Relaxed structures: amorphous C75H15B10 at 2.943 g/cm³

A learned potential made each cell by melting and quenching, and DFT then relaxed it at 0 K.

A cell of the glass, at a fixed density (B11C84H17), relaxed in r2SCAN+rVV10:
112
Lattice="8.6447 0 0 0 8.6447 0 0 0 8.6447" pbc="T T T"
C 7.101 1.795 0.102
H 8.539 3.973 0.137
C 2.658 2.111 0.156
C 1.689 5.987 0.183
H 6.473 2.673 0.286
C 5.473 5.579 0.325
C 6.522 7.828 0.288
C 5.181 7.114 0.415
C 6.21 0.639 0.463
C 0.558 0.804 0.496
C 4.182 2.1 0.481
C 4.37 4.646 0.584
C 2.517 8.258 0.575
C 2.038 0.97 0.841
B 2.417 4.701 0.753
C 1.959 3.247 0.936
C 7.766 7.201 0.859
C 8.263 1.865 1.033
B 0.335 3.294 1.031
C 1.547 7.284 1.12
C 0.265 8.08 1.172
H 3.463 8.218 1.158
C 6.393 5.178 1.575
C 7.556 5.989 1.689
C 3.575 4.835 1.78
B 4.348 7.261 1.829
C 6.187 0.934 1.981
B 4.802 1.885 1.951
C 2.389 1.336 2.287
C 7.631 1.29 2.263
C 2.419 2.893 2.368
B 1.956 6.651 2.431
C 3.72 3.605 2.537
C 0.201 4.087 2.503
C 6.229 4.095 2.5
C 0.005 5.497 2.526
C 3.486 6.133 2.465
B 0.015 0.083 2.567
C 3.788 1.001 2.715
C 5.895 8.457 2.897
C 5.03 3.262 2.985
C 4.42 8.337 3.031
C 1.258 0.913 3.104
C 7.51 3.654 3.209
C 1.332 3.441 3.334
C 7.808 2.208 3.397
C 0.662 6.389 3.43
H 3.793 5.999 3.485
C 6.769 7.529 3.515
H 3.785 1.381 3.7
C 0.663 2.141 3.736
H 5.741 5.686 3.711
C 8.336 7.644 3.676
C 5.981 6.592 4.314
C 3.887 7.913 4.339
C 1.541 0.39 4.395
H 7.52 5.281 4.415
C 7.17 1.538 4.47
C 5.095 2.73 4.471
H 3.841 4.724 4.525
C 1.72 4.21 4.621
C 7.391 4.243 4.613
H 3.015 1.995 4.678
C 1.394 5.746 4.685
H 2.351 6.249 4.704
C 5.885 1.476 4.827
C 4.698 6.982 4.92
C 0.285 8.379 4.881
C 3.734 2.67 5.114
C 3.169 4.075 5.075
H 6.59 6.227 5.102
B 2.742 8.445 5.104
B 6.02 3.826 5.225
C 8.085 0.893 5.317
B 0.782 1.867 5.42
C 0.997 3.464 5.752
C 8.276 4.054 5.929
C 0.657 6.231 5.89
C 5.789 0.543 6.072
C 4.453 6.369 6.155
C 0.689 7.675 6.194
H 5.208 5.625 6.283
C 8.354 5.469 6.426
C 7.292 0.564 6.507
H 6.618 6.576 6.455
B 5.01 7.867 6.513
C 3.906 2.291 6.577
C 3.169 4.407 6.553
C 2.125 8.404 6.572
B 7.336 3.143 6.743
C 5.814 4.036 6.716
C 1.548 1.153 6.759
C 3.261 5.813 6.818
C 1.922 3.59 6.949
C 5.069 1.438 7.019
C 4.408 3.609 7.12
H 5.802 2.19 7.171
C 7.236 6.071 7.196
C 8.294 8.243 7.173
C 2.507 2.204 7.278
C 7.675 1.765 7.387
C 0.343 0.908 7.662
H 1.358 3.976 7.775
C 6.393 5.018 7.815
C 2.62 6.449 7.778
C 2.911 7.874 7.841
C 7.561 7.257 8.025
C 4.426 8.056 7.959
C 4.876 0.868 8.359
H 7.101 4.412 8.387
H 0.711 5.702 8.438
C 4.434 3.448 8.567

A cell of the glass, at a fixed density (B11C84H17), relaxed in r2SCAN+rVV10:
112
Lattice="8.6447 0 0 0 8.6447 0 0 0 8.6447" pbc="T T T"
C 5.63 0.39 0.03
C 3.305 3.757 0.126
C 0.711 8.152 0.112
C 6.946 8.202 0.191
C 2.898 5.205 0.302
H 2.477 3.113 0.436
C 6.463 5.363 0.361
B 3.096 0.907 0.556
C 1.082 6.817 0.567
C 0.325 1.803 0.731
C 5.093 5.81 0.719
C 4.574 3.159 0.943
C 3.183 7.984 1.006
H 0.18 6.434 1.053
C 0.297 0.409 1.194
C 5.218 0.633 1.42
C 4.144 1.724 1.439
B 0.443 4.36 1.496
C 2.142 6.99 1.635
C 7.499 8.632 1.563
H 6.789 2.046 1.653
C 0.457 2.73 1.785
B 5.001 4.478 1.791
C 2.739 5.608 1.818
C 6.607 5.002 1.872
C 5.015 6.65 2.015
C 4.42 8.055 2.009
C 6.544 1.079 2.111
H 2.127 0.662 2.252
C 7.859 4.639 2.314
B 1.802 3.278 2.397
C 1.144 0.246 2.479
C 1.632 4.8 2.476
H 0.218 7.039 2.487
C 4.078 5.538 2.593
C 6.41 6.36 2.625
B 7.451 7.538 2.64
H 3.688 3.592 2.83
C 1.265 7.433 2.771
C 3.822 1.649 2.886
C 0.185 2.267 3.137
C 3.008 2.819 3.187
B 3.809 0.103 3.364
C 0.62 1.054 3.519
C 6.355 1.306 3.639
H 6.095 3.335 3.673
C 8.191 4.638 3.723
C 4.896 1.408 3.8
C 1.007 5.151 3.876
C 8.145 3.132 4.089
C 3.919 5.631 4.088
C 1.274 6.739 4.13
H 4.907 7.445 4.139
C 6.524 6.373 4.174
C 7.455 7.673 4.249
C 6.705 2.659 4.286
H 4.81 3.834 4.533
C 6.687 0.216 4.628
C 2.849 3.196 4.646
H 6.357 4.531 4.644
C 5.111 6.498 4.62
B 2.747 6.568 4.591
C 7.203 5.185 4.686
B 1.488 3.89 4.805
C 3.26 8.438 4.828
C 0.744 0.551 4.878
C 3.898 4.274 4.919
C 0.286 7.638 4.995
B 4.385 1.016 5.146
C 2.182 0.631 5.428
C 0.251 3.022 5.353
C 3.027 1.941 5.519
C 5.899 0.365 5.848
C 0.186 1.585 5.777
C 6.313 2.8 5.802
C 3.355 7.269 5.761
H 5.311 3.241 5.864
C 4.712 6.782 6.002
C 7.699 5.152 6.125
H 1.783 5.634 6.205
H 6.929 7.036 6.303
C 8.538 3.977 6.384
C 3.911 4.457 6.409
C 0.314 7.233 6.535
C 6.068 1.605 6.583
C 5.325 7.934 6.628
B 6.916 3.905 6.766
C 2.085 0.162 6.922
C 3.092 2.226 6.93
C 7.677 6.485 6.862
C 4.566 5.62 6.958
C 1.567 6.374 6.975
C 2.665 7.444 7.043
C 0.081 1.221 7.072
H 5.596 5.287 7.082
H 1.594 3.435 7.325
C 3.493 3.516 7.312
C 0.619 8.521 7.366
C 0.556 3.562 7.644
C 2.729 1.2 7.758
C 4.821 8.172 7.845
C 5.815 1.694 7.924
H 7.477 0.08 8.057
C 0.197 2.188 8.087
C 6.434 4.051 8.187
C 1.525 5.702 8.326
B 7.061 6.657 8.324
C 3.647 7.408 8.272
C 4.058 5.99 8.368
H 8.214 5.127 8.455
C 5.659 2.978 8.571
C 0.512 4.644 8.615

A cell of the glass, at a fixed density (B11C84H17), relaxed in r2SCAN+rVV10:
112
Lattice="8.6447 0 0 0 8.6447 0 0 0 8.6447" pbc="T T T"
B 0.373 2.711 0.149
C 0.765 1.189 0.367
C 0.652 7.403 0.426
H 3.888 7.627 0.411
H 2.588 8.156 0.391
C 5.179 3.831 0.532
C 6.12 5.15 0.496
H 7.878 4.211 0.617
C 6.147 1.45 0.734
C 6.38 7.511 0.789
C 5.33 6.356 0.862
C 1.504 5.064 1.128
C 2.696 2.907 1.201
C 7.446 5.003 1.212
C 1.872 7.967 1.176
H 3.702 1.065 1.344
C 5.879 2.739 1.302
C 1.267 3.591 1.267
H 7.246 7.14 1.298
B 0.136 5.994 1.398
C 6.074 0.231 1.481
B 3.947 3.859 1.484
C 1.578 0.773 1.587
C 2.868 1.525 1.88
C 4.806 6.131 2.248
C 2.48 7.168 2.293
H 8.563 7.692 2.3
C 6.634 3.015 2.409
B 0.396 3.409 2.479
C 2.037 5.663 2.46
B 5.12 8.224 2.527
C 7.2 4.398 2.572
C 4.207 4.812 2.637
C 3.952 7.266 2.672
C 7.068 0.455 2.824
H 5.71 6.172 2.845
C 0.827 0.898 2.94
C 8.42 8.508 2.984
C 0.696 5.84 3.071
H 4.393 2.828 3.186
H 2.078 3.14 3.193
H 5.021 4.368 3.199
C 7.175 1.924 3.268
C 0.068 2.171 3.252
H 4.033 0.625 3.419
C 3.194 1.318 3.418
C 8.581 4.573 3.461
C 3 4.957 3.489
C 6.226 8.129 3.582
C 2.139 7.708 3.695
B 7.146 5.396 3.797
C 1.932 0.538 3.935
C 2.618 3.548 4.031
C 3.784 2.579 4.062
C 3.513 7.265 4.145
C 1.01 6.798 4.233
C 7.101 7.023 4.3
C 0.257 3.255 4.378
C 8.431 7.7 4.369
C 6.584 2.238 4.696
C 3.193 5.899 4.664
B 5.61 0.022 4.83
B 5.123 2.983 4.932
C 1.559 3.411 5.169
C 5.23 4.483 5.231
C 6.55 5.065 5.204
C 4.316 7.992 5.181
C 7.785 2.974 5.309
C 0.05 0.051 5.372
C 1.376 0.624 5.383
C 1.859 6.079 5.4
C 6.407 1.03 5.629
C 4.304 5.557 5.608
H 3.474 1.233 5.663
C 6.515 6.504 5.687
C 7.523 4.242 5.954
C 1.468 4.685 6.02
C 5.064 6.909 5.995
C 3.586 0.261 6.122
C 7.77 0.705 6.239
B 1.244 2.034 6.22
C 8.318 2.122 6.427
C 0.076 4.956 6.4
C 2.211 8.415 6.43
H 3.233 2.968 6.473
H 3.79 5.216 6.535
C 2.091 6.962 6.649
C 5.51 3.184 6.793
B 5.602 1.512 6.951
C 6.83 3.836 7.186
C 8.511 6.025 7.154
C 7.119 6.431 7.18
C 4.51 0.405 7.284
C 2.324 4.624 7.328
H 5.395 5.299 7.312
H 1.949 0.177 7.386
C 5.129 7.636 7.41
C 3.247 3.431 7.456
C 7.492 0.196 7.731
C 6.385 5.192 7.713
B 3.076 6.259 7.719
C 1.619 1.85 7.831
C 7.732 2.69 7.762
C 4.645 3.506 7.824
C 1.047 6.571 7.805
C 6.586 7.639 7.915
C 6.796 1.501 8.132
H 3.961 0.64 8.195
C 2.575 2.586 8.402
C 1.886 5.43 8.406
C 4.333 6.85 8.453
C 0.012 0.026 8.611

A cell of the glass, at a fixed density (B11C84H17), relaxed in r2SCAN+rVV10:
112
Lattice="8.6447 0 0 0 8.6447 0 0 0 8.6447" pbc="T T T"
C 1.536 3.179 0.003
C 5.412 3.746 0.22
C 5.833 5.971 0.33
C 2.179 6.398 0.299
C 3.571 1.843 0.388
C 1.123 1.783 0.546
C 7.782 8.14 0.61
C 5.329 0.168 0.673
C 8.006 6.608 0.697
C 4.488 6.026 0.888
C 4.076 8.031 1.024
C 2.413 1.278 1.087
B 8.165 4.175 1.144
C 7.479 2.317 1.173
C 1.232 4.149 1.215
C 3.666 4.837 1.198
C 6.508 8.244 1.218
C 2.264 5.31 1.357
C 6.794 6.07 1.433
C 1.791 7.41 1.393
C 2.713 8.533 1.403
B 4.909 1.591 1.546
C 0.065 1.878 1.583
B 0.255 7.377 1.623
C 5.722 3.802 1.744
C 6.261 2.425 2.049
C 6.934 4.717 2.026
C 4.65 6.973 2.017
H 1.537 3.515 2.056
H 3.774 3.135 2.315
C 6.15 7.196 2.253
C 4.273 4.116 2.354
C 2.708 0.87 2.496
C 2.293 6.453 2.553
H 8.353 0.466 2.902
C 4.073 1.26 2.89
C 0.291 1.389 2.971
H 0.199 4.053 3.131
H 6.994 4.782 3.089
H 8.065 5.958 3.051
C 3.691 6.805 3.056
C 8.588 6.895 3.143
H 4.654 0.378 3.154
C 1.671 0.987 3.545
C 6.711 2.291 3.564
C 1.302 6.702 3.628
C 6.468 7.638 3.658
H 6.307 1.331 3.851
B 3.845 4.319 3.901
C 8.196 2.188 3.994
C 0.246 3.545 4.115
C 7.8 7.708 4.082
C 3.901 1.938 4.208
C 4.043 7.494 4.193
C 2.312 2.115 4.417
C 6.058 3.31 4.406
C 1.704 3.428 4.378
C 5.374 8.006 4.413
B 1.393 8.194 4.377
C 4.622 3.206 4.681
C 2.462 4.607 4.819
C 6.7 4.395 4.942
C 1.506 5.842 4.886
C 8.12 4.518 4.951
H 4.978 5.666 4.961
B 2.962 7.994 5.111
C 8.63 8.392 5.148
B 8.262 1.322 5.422
C 5.518 0.234 5.604
C 4.324 1.2 5.556
C 5.842 5.437 5.586
C 0.155 5.486 5.645
C 1.986 7.008 5.623
H 6.405 2.141 5.884
C 3.053 0.617 6.029
C 6.786 1.145 6.025
C 2.194 1.834 6.044
C 4.447 2.608 6.12
C 2.823 4.365 6.355
B 6.434 6.655 6.35
H 7.499 3.452 6.495
C 0.815 1.895 6.614
C 7.96 6.48 6.637
C 8.637 7.812 6.648
C 3.096 2.902 6.679
H 5.26 2.82 6.783
B 1.396 4.709 6.918
C 5.331 4.99 6.877
C 1.395 7.306 6.915
C 5.386 7.833 6.852
B 2.797 8 6.854
C 4.016 4.857 7.173
C 0.725 3.305 7.307
C 4.035 7.34 7.337
C 6.923 0.955 7.509
H 4.919 1.07 7.514
C 7.925 3.419 7.486
C 1.258 6.064 7.792
C 8.154 0.12 7.876
H 1.559 0.328 7.884
C 5.627 0.358 7.881
C 0.742 1.018 7.922
C 8.361 5.943 8.05
C 6.165 4.808 8.16
H 3.719 1.119 8.255
B 7.301 2.252 8.268
C 3.032 2.992 8.253
C 7.665 4.602 8.284
H 5.97 6.855 8.386
H 5.632 2.742 8.466
C 3.947 4.119 8.535
C 3.656 6.855 8.631

A cell of the glass, at a fixed density (B11C84H17), relaxed in r2SCAN+rVV10:
112
Lattice="8.6447 0 0 0 8.6447 0 0 0 8.6447" pbc="T T T"
C 3.764 4.515 0.063
H 7.717 4.892 0.115
C 3.085 6.886 0.277
C 3.471 1.832 0.439
C 5.183 0.017 0.475
C 5.113 4.942 0.549
C 7.629 8.549 0.534
C 1.055 1.166 0.595
H 2.245 7.494 0.568
B 6.173 2.446 0.696
C 0.97 3.738 0.783
C 6.111 3.978 0.825
C 5.343 6.29 0.828
C 8.369 1.019 0.886
C 2.843 5.467 0.887
C 4.328 7.375 0.947
C 4.837 1.431 1.015
C 7.411 4.502 1.097
H 1.923 3.259 1.203
C 0.442 6.249 1.342
C 6.438 8.388 1.31
B 2.151 1.906 1.376
C 1.445 5.106 1.42
C 7.624 2.145 1.475
C 8.399 3.439 1.582
C 6.408 6.87 1.669
H 3.382 5.532 1.824
H 0.857 7.121 1.835
B 7.617 5.857 1.927
H 4.966 4.685 2.423
C 4.868 1.202 2.576
C 4.24 7.436 2.612
C 6.276 0.635 2.678
C 7.214 1.795 2.825
C 2.1 1.971 2.939
C 1.353 4.711 2.947
C 0.286 3.668 3.027
C 5.683 7.036 3.005
C 3.96 0.156 3.169
B 2.526 0.569 3.155
C 3.155 2.911 3.201
C 4.492 2.478 3.276
C 3.241 6.589 3.326
C 2.638 4.177 3.545
C 5.055 4.76 3.503
C 7.375 5.484 3.477
C 1.468 8.25 3.509
C 0.154 0.041 3.626
C 1.943 6.947 3.641
C 8.335 1.413 3.712
C 0.833 2.39 3.657
C 6.437 8.155 3.68
C 6.843 2.978 3.807
B 3.658 5.221 3.841
C 5.973 5.827 3.803
C 7.815 7.76 3.789
C 5.437 3.414 3.924
C 7.809 4.129 3.871
C 0.999 5.872 3.951
C 8.219 6.444 4.201
H 5.877 6.114 4.835
H 3.919 7.459 4.846
C 4.218 8.503 4.75
C 7.371 2.069 4.924
B 4.854 2.374 4.992
B 5.75 8.593 5.12
C 1.096 2.327 5.211
C 1.099 5.073 5.248
C 8.36 4.24 5.286
B 2.472 4.371 5.279
H 8.522 0.12 5.35
H 1.147 1.259 5.361
C 6.07 1.465 5.496
H 2.363 0.31 5.676
C 3.422 0.553 5.822
C 3.583 2.065 5.847
C 8.42 2.816 5.759
C 3.753 5.021 5.84
C 2.31 2.858 5.918
C 8.086 6.468 5.882
B 4.971 4.044 5.994
C 7.557 5.106 6.219
C 0.872 6.152 6.191
C 8.393 0.112 6.404
C 6.105 5.038 6.502
C 4.073 6.208 6.561
C 5.451 6.39 6.64
C 6.03 7.748 6.624
H 7.985 1.033 6.707
C 1.787 7.118 6.825
C 7.529 7.609 6.752
C 4.472 2.688 6.927
C 5.699 1.682 7.006
B 1.034 8.398 7.118
H 8.016 4.884 7.186
C 3.782 8.625 7.196
B 8.188 2.897 7.289
C 3.21 7.152 7.296
C 2.106 3.144 7.368
C 5.264 0.149 7.536
H 6.073 4.701 7.543
C 1.084 6.017 7.604
H 3.704 4.998 7.742
C 6.801 2.294 7.826
H 1.742 5.228 7.854
C 0.897 3.335 8
H 7.352 1.381 8.075
C 3.488 3.105 8.113
C 1.67 0.554 8.18
C 3.007 0.768 8.167
C 7.93 7.477 8.224
C 0.206 6.568 8.593
